Relaxed structures: Zr3In on amorphous SiO2

The learned potential PET-MAD made the oxide and the electrode by melting and quenching. DFT then relaxed the atoms toward forces of 0.1 eV/Å.

A periodic stack of oxide and electrode (In13O68Si34Zr38), relaxed in r2SCAN:
153
Lattice="10.5 0 0 0 10.5 0 0 0 26.7846" pbc="T T T"
O 5.375 5.479 0.228
Si 3.485 8.605 0.381
Si 5.165 3.931 0.637
O 9.354 3.992 0.705
O 6.66 3.3 0.754
Si 0.252 4.838 0.833
Si 5.936 6.844 0.888
O 7.141 10.152 0.864
O 4.673 7.812 1.143
O 1.545 3.921 1.175
Si 8.107 3.306 1.509
O 2.809 9.543 1.502
O 2.631 1.664 1.839
O 8.51 1.766 1.781
O 4.188 3.839 1.944
O 0.031 5.893 2.034
Si 7.871 0.319 2.139
Si 2.668 3.25 2.125
O 6.775 6.471 2.224
Si 2.466 0.22 2.537
O 9.011 9.778 2.596
O 7.84 4.112 2.898
O 0.962 0 3.045
O 6.79 0.542 3.323
Si 7.434 5.592 3.414
Si 10.357 6.435 3.542
O 0.232 7.998 3.539
Si 10.282 9.541 3.563
O 2.295 3.55 3.672
O 3.446 0.22 3.832
O 8.794 6.261 3.991
O 4.782 7.779 4.177
O 6.239 5.494 4.534
O 0.907 5.656 4.507
Si 2.141 4.663 4.828
Si 6.698 0.532 4.94
Si 4.913 6.314 4.926
O 3.558 5.476 4.952
O 9.887 9.922 5.073
Si 3.808 0.609 5.35
O 5.301 1.28 5.354
O 6.515 9.456 5.405
Si 5.15 8.623 5.547
O 8.031 1.173 5.578
O 0.177 1.9 5.572
Si 9.579 0.758 5.947
O 4.003 9.633 6.12
O 2.705 1.368 6.213
O 1.906 3.874 6.231
O 5.169 7.167 6.391
Si 1.346 2.307 6.712
O 9.769 0.373 7.498
In 9.542 6.282 8.341
In 8.362 3.761 8.391
Zr 4.368 6.762 8.453
Zr 1.953 4.39 8.591
Zr 3.281 10.14 8.698
Zr 9.536 9.251 8.816
In 7.255 1.044 9.114
Zr 0.024 1.772 9.206
Zr 5.225 3.376 9.229
Zr 1.566 7.351 9.473
Zr 6.816 5.808 9.947
Zr 6.635 8.777 9.952
Zr 2.692 2.336 10.621
Zr 0.13 4.766 10.901
Zr 1.174 10.032 10.995
Zr 5.092 0.559 11.116
Zr 3.829 5.444 11.055
Zr 3.837 8.415 11.109
Zr 9.273 7.483 11.343
Zr 8.015 3.137 11.438
Zr 8.672 10.402 11.662
Zr 5.234 3.223 12.261
Zr 0.065 2.171 12.47
In 1.591 7.098 12.579
Zr 7.156 5.633 12.9
Zr 6.199 8.532 12.973
Zr 2.902 1.258 13.338
Zr 2.356 4.141 13.507
Zr 9.997 5.284 14.039
Zr 0.496 9.812 14.007
Zr 6.598 0.724 14.078
Zr 4.398 6.452 14.2
In 8.733 8.062 14.3
Zr 3.756 9.428 14.473
Zr 8.237 3.022 14.653
Zr 5.146 3.782 15.163
In 0.737 2.271 15.506
In 1.668 7.186 15.549
Zr 7.25 5.938 15.857
Zr 6.443 8.946 16.116
Zr 3.762 1.585 16.196
In 9.12 0.217 16.421
Zr 2.483 4.505 16.634
Zr 1.677 9.972 16.773
In 6.617 1.734 17.02
In 9.939 4.817 16.983
Zr 9.729 7.909 17.148
Zr 4.188 7.104 17.261
In 5.128 4.405 18.091
In 4.429 9.976 18.116
In 6.872 7.184 18.518
O 10.313 7.904 19.334
O 0.849 2.611 20.065
O 1.553 10.379 20.207
O 0.288 5.347 20.388
Si 0.47 9.13 20.352
Si 10.262 6.84 20.666
Si 1.5 1.376 20.94
O 9.616 9.832 20.911
Si 0.226 3.827 20.976
O 9.194 3.437 21.245
O 8.8 6.803 21.366
O 0.798 7.891 21.426
O 2.839 2.078 21.586
O 6.627 3.191 21.86
O 3.692 7.352 21.998
O 0.494 1.117 22.208
Si 8.15 2.677 22.198
O 6.479 7.962 22.205
Si 9.659 0.201 22.274
O 8.325 1.093 22.266
O 1.084 3.857 22.366
O 3.521 4.729 22.394
Si 2.621 3.374 22.59
Si 7.729 6.977 22.58
Si 4.98 7.958 22.84
O 7.008 5.598 22.956
Si 3.473 6.17 23.154
Si 6.702 4.069 23.265
O 4.636 9.433 23.396
O 9.774 9.806 23.583
O 8.116 3.343 23.714
O 8.53 7.51 23.876
O 4.786 6.763 23.989
O 2.966 2.869 24.089
O 5.46 3.792 24.222
O 2.241 6.155 24.207
Si 9.549 8.561 24.564
O 4.923 1.205 24.668
Si 4.404 2.711 24.809
Si 5.006 10.112 24.815
O 0.455 7.882 24.888
O 6.53 9.708 25.15
Si 1.461 6.786 25.489
O 8.934 9.119 25.953
O 4.036 9.568 25.987
O 0.609 5.633 26.254
O 4.282 3.107 26.357
Si 7.388 9.158 26.397
O 2.454 7.523 26.541
O 6.953 7.633 26.71

A periodic stack of oxide and electrode (In13O68Si34Zr38), relaxed in r2SCAN:
153
Lattice="10.5 0 0 0 10.5 0 0 0 27.8272" pbc="T T T"
O 5.135 1.554 0.088
O 8.225 8.567 0.78
Si 9.614 7.732 0.901
O 3.067 0.399 1.137
Si 6.728 9.04 1.112
Si 5.726 1.453 1.586
O 0.086 8.819 1.554
O 6.546 0.065 1.732
O 9.817 6.383 1.808
O 6.35 2.892 2.114
O 6.274 7.89 2.126
O 0.954 0.53 2.379
O 1.949 6.2 2.392
O 4.108 4.527 2.472
Si 2.556 0.846 2.648
O 4.433 1.739 2.669
Si 0.015 9.828 2.79
Si 0.415 5.813 2.885
Si 5.004 3.294 3.016
O 0.36 4.199 3.057
Si 3.307 5.779 3.19
O 9.043 10.402 3.264
O 2.152 2.296 3.366
O 4.372 6.958 3.48
Si 5.891 7.499 3.611
O 3.102 10.209 3.713
Si 0.794 2.953 4.016
O 0.594 9.064 4.091
O 9.913 2.13 4.289
O 0.049 6.423 4.336
O 6.883 6.423 4.344
O 6.063 8.851 4.506
Si 8.975 0.844 4.611
O 5.275 3.537 4.569
O 2.768 5.369 4.631
O 7.418 1.222 5.01
Si 3.394 10.166 5.31
O 4.566 0.824 5.426
O 1.337 3.372 5.497
Si 0.494 9.482 5.648
O 9.72 0 5.812
Si 7.221 6.253 5.95
Si 10.412 6.552 5.943
Si 6.082 1.097 5.973
Si 2.231 4.638 5.953
O 1.915 10.214 6.031
Si 5.752 8.821 6.109
O 4.122 8.9 6.089
Si 5.238 3.844 6.175
O 8.824 6.169 6.248
O 0.188 8.091 6.433
O 6.369 4.968 6.454
O 3.697 4.212 6.628
O 1.112 5.647 6.628
O 6.522 7.54 6.704
O 5.844 2.458 6.829
O 6.393 10.187 6.816
Zr 7.057 10.225 9.188
In 3.086 3.817 9.501
In 6.96 4.291 9.624
Zr 5.134 1.792 10.021
In 9.649 5.202 10.175
Zr 9.65 9.578 10.175
In 2.037 6.269 10.612
Zr 4.606 9.164 10.602
Zr 7.439 7.612 10.803
Zr 8.855 2.137 10.885
Zr 1.757 1.539 10.958
Zr 4.972 5.873 11.161
In 1.892 9.24 12.045
Zr 6.969 0.101 12.116
Zr 10.174 7.303 12.246
In 6.226 3.038 12.367
Zr 3.367 3.696 12.469
Zr 0.364 3.901 12.569
Zr 4.103 0.588 12.834
Zr 9.805 10.461 12.905
Zr 8.078 5.286 12.966
In 5.58 8.091 13.271
Zr 2.806 6.717 13.577
Zr 1.457 1.467 14.083
Zr 8.514 2.473 14.251
Zr 5.262 5.153 14.437
Zr 8.426 8.036 14.539
Zr 0.133 5.827 14.953
Zr 0.883 8.663 15.038
Zr 5.337 2.291 15.224
In 3.837 9.417 15.434
Zr 6.792 10.352 15.426
Zr 2.807 3.927 15.469
Zr 9.84 0.29 16.241
Zr 7.729 4.908 16.187
Zr 6.068 7.422 16.351
Zr 0.128 3.161 16.554
Zr 2.918 6.723 16.718
Zr 2.399 1.111 16.976
Zr 7.871 2.17 17.364
Zr 9.394 7.209 17.39
Zr 5.048 4.265 17.479
In 5.178 0.982 17.937
In 1.254 9.108 18.107
Zr 4.389 8.738 18.442
Zr 7.546 9.588 18.395
In 2.425 3.401 18.707
In 1.141 5.897 18.929
In 9.184 4.326 18.994
Zr 6.992 6.345 18.979
Zr 0.037 1.419 19.085
O 7.883 9.88 20.385
Si 0.502 8.989 20.577
O 0.321 0.163 21.058
O 7.137 7.459 21.148
O 1.891 8.624 21.416
O 9.75 8.337 21.484
Si 8.187 8.779 21.482
O 4.551 8.091 21.71
O 5.369 5.558 21.79
O 2.828 6.181 21.837
Si 5.825 7.104 22.063
O 1.096 2.31 22.218
Si 2.978 7.766 22.173
O 3.396 3.678 22.363
Si 0.585 0.801 22.52
Si 3.934 5.186 22.495
O 7.766 9.213 23.003
Si 2.029 3.265 23.136
O 1.583 10.462 23.535
O 9.842 0.67 23.605
O 1.218 4.596 23.604
O 6.253 7.245 23.612
O 2.873 7.896 23.793
O 4.102 5.602 24.073
Si 7.086 8.475 24.27
O 2.419 2.473 24.489
Si 0.389 10.447 24.686
Si 3.374 6.81 24.901
O 10.182 6.193 24.983
Si 0.931 5.159 25.109
O 6.023 9.399 25.076
O 0.042 8.966 25.205
O 8.183 7.889 25.304
O 2.151 6.08 25.673
Si 9.739 7.613 25.651
O 0.675 1.024 25.875
Si 1.608 2.374 25.89
O 0.8 3.8 26.042
O 4.265 7.626 25.974
Si 4.968 9.062 26.27
O 3.864 10.247 26.475
O 2.711 2.138 27.039
O 10.004 7.371 27.218
Si 3.657 0.939 27.568
O 5.805 8.95 27.637
